Relaxed structures: P63/mmc Mg(0001) on P63/mmc Pr(0001)

13 cells of Mg(0001) on 9 of Pr(0001), with [52-70] along [11-20]; the film is strained by −1.3% and −1.3% in the plane and +0.7% along its normal. The learned potential PET-MAD placed the film on the substrate, for up to three pairs of terminations. DFT then relaxed up to 6 Å on each side of the interface, with the rest of the substrate held and the rest of the film rigid, and the same atoms of each slab alone.

The interface (Mg65Pr36), relaxed in r2SCAN+rVV10:
101
Lattice="11.1815 0 0 -5.5907 9.6834 0 0 0 35.84" pbc="T T F"
Pr 0.005 2.146 6.843
Pr 3.732 2.146 6.843
Pr 7.459 2.146 6.843
Pr -1.859 5.374 6.843
Pr 1.869 5.374 6.843
Pr 5.596 5.374 6.843
Pr -3.722 8.602 6.843
Pr 0.005 8.602 6.843
Pr 3.732 8.602 6.843
Pr -1.854 3.219 9.629
Pr 1.873 3.219 9.629
Pr 5.6 3.219 9.629
Pr -3.718 6.447 9.629
Pr 0.01 6.447 9.629
Pr 3.737 6.447 9.629
Pr -5.581 9.675 9.629
Pr -1.854 9.675 9.629
Pr 1.873 9.675 9.629
Pr 1.9 1.064 12.689
Pr 5.637 1.065 12.713
Pr 9.354 1.077 12.693
Pr 3.749 4.281 12.681
Pr 7.51 4.306 12.681
Pr 5.615 7.512 12.677
Pr 0.026 4.319 12.761
Pr -1.801 7.524 12.763
Pr 1.898 7.523 12.756
Pr 5.698 3.213 15.623
Pr -5.532 9.623 15.587
Pr 3.825 0.033 15.695
Pr 1.945 3.111 15.656
Pr 9.345 3.165 15.66
Pr 3.854 6.329 15.656
Pr -3.67 6.466 15.659
Pr 2.009 9.633 15.69
Pr 0.088 6.408 15.842
Mg 9.612 0.57 18.544
Mg 1.509 1.168 18.515
Mg 4.369 2.007 18.565
Mg 7.444 2.622 18.563
Mg -0.468 3.467 18.639
Mg 5.409 5.004 18.56
Mg 6.135 7.899 18.551
Mg 2.442 4.417 18.657
Mg -2.716 5.485 18.674
Mg 3.078 7.396 18.654
Mg -2.086 8.457 18.701
Mg 0.774 9.41 18.72
Mg 0.19 6.436 19.01
Mg 3.166 0.688 21.213
Mg 9.196 2.235 21.207
Mg 1.075 2.948 21.232
Mg 4.852 6.687 21.223
Mg 2.699 8.965 21.249
Mg -5.444 9.661 21.181
Mg 6.153 1.485 21.261
Mg 4.046 3.697 21.253
Mg 7.018 4.426 21.256
Mg -3.33 7.37 21.258
Mg -1.136 5.155 21.352
Mg 1.91 5.942 21.364
Mg -0.31 8.178 21.371
Mg 9.611 0.473 23.87
Mg 1.44 1.218 23.87
Mg 4.45 1.963 23.87
Mg 7.461 2.708 23.87
Mg -0.71 3.452 23.87
Mg 2.3 4.197 23.87
Mg 5.311 4.942 23.87
Mg -2.861 5.687 23.87
Mg 0.15 6.432 23.87
Mg 3.16 7.177 23.87
Mg 6.171 7.922 23.87
Mg -2 8.666 23.87
Mg 1.01 9.411 23.87
Mg 3.162 0.72 26.482
Mg 6.173 1.465 26.482
Mg 9.183 2.21 26.482
Mg 1.012 2.955 26.482
Mg 4.022 3.7 26.482
Mg 7.033 4.445 26.482
Mg -1.138 5.19 26.482
Mg 1.872 5.934 26.482
Mg 4.883 6.679 26.482
Mg -3.289 7.424 26.482
Mg -0.278 8.169 26.482
Mg 2.732 8.914 26.482
Mg -5.439 9.659 26.482
Mg 9.612 0.472 29.114
Mg 1.441 1.217 29.114
Mg 4.451 1.962 29.114
Mg 7.461 2.707 29.114
Mg -0.71 3.452 29.114
Mg 2.301 4.197 29.114
Mg 5.311 4.942 29.114
Mg -2.86 5.687 29.114
Mg 0.15 6.431 29.114
Mg 3.161 7.176 29.114
Mg 6.171 7.921 29.114
Mg -2 8.666 29.114
Mg 1.01 9.411 29.114

The strained slab of P63/mmc Mg(0001) alone (Mg65), relaxed in r2SCAN+rVV10:
65
Lattice="11.1815 0 0 -5.5907 9.6834 0 0 0 24" pbc="T T F"
Mg 9.68 0.472 6.76
Mg 1.507 1.217 6.759
Mg 4.519 1.963 6.759
Mg 7.528 2.707 6.759
Mg -0.643 3.452 6.761
Mg 2.368 4.196 6.76
Mg 5.378 4.941 6.761
Mg -2.793 5.687 6.758
Mg 0.217 6.431 6.769
Mg 3.228 7.176 6.761
Mg 6.239 7.923 6.76
Mg -1.932 8.667 6.76
Mg 1.078 9.411 6.76
Mg 3.231 0.723 9.393
Mg 6.241 1.466 9.393
Mg 9.252 2.211 9.394
Mg 1.081 2.957 9.394
Mg 4.091 3.703 9.393
Mg 7.103 4.446 9.393
Mg -1.069 5.191 9.392
Mg 1.941 5.937 9.391
Mg 4.953 6.682 9.393
Mg -3.218 7.426 9.392
Mg -0.209 8.17 9.39
Mg 2.802 8.915 9.394
Mg -5.369 9.661 9.394
Mg 9.682 0.473 11.997
Mg 1.511 1.218 11.997
Mg 4.522 1.963 11.997
Mg 7.532 2.708 11.997
Mg -0.639 3.453 11.997
Mg 2.371 4.198 11.997
Mg 5.382 4.943 11.997
Mg -2.789 5.687 11.997
Mg 0.221 6.432 11.997
Mg 3.232 7.177 11.997
Mg 6.242 7.922 11.997
Mg -1.929 8.667 11.997
Mg 1.081 9.412 11.997
Mg 3.234 0.721 14.609
Mg 6.244 1.466 14.609
Mg 9.254 2.211 14.609
Mg 1.083 2.955 14.609
Mg 4.094 3.7 14.609
Mg 7.104 4.445 14.609
Mg -1.067 5.19 14.609
Mg 1.943 5.935 14.609
Mg 4.954 6.68 14.609
Mg -3.217 7.425 14.609
Mg -0.207 8.17 14.609
Mg 2.804 8.914 14.609
Mg -5.368 9.659 14.609
Mg 9.683 0.473 17.242
Mg 1.512 1.218 17.242
Mg 4.522 1.963 17.242
Mg 7.533 2.708 17.242
Mg -0.638 3.452 17.242
Mg 2.372 4.197 17.242
Mg 5.382 4.942 17.242
Mg -2.789 5.687 17.242
Mg 0.222 6.432 17.242
Mg 3.232 7.177 17.242
Mg 6.243 7.922 17.242
Mg -1.929 8.666 17.242
Mg 1.082 9.411 17.242
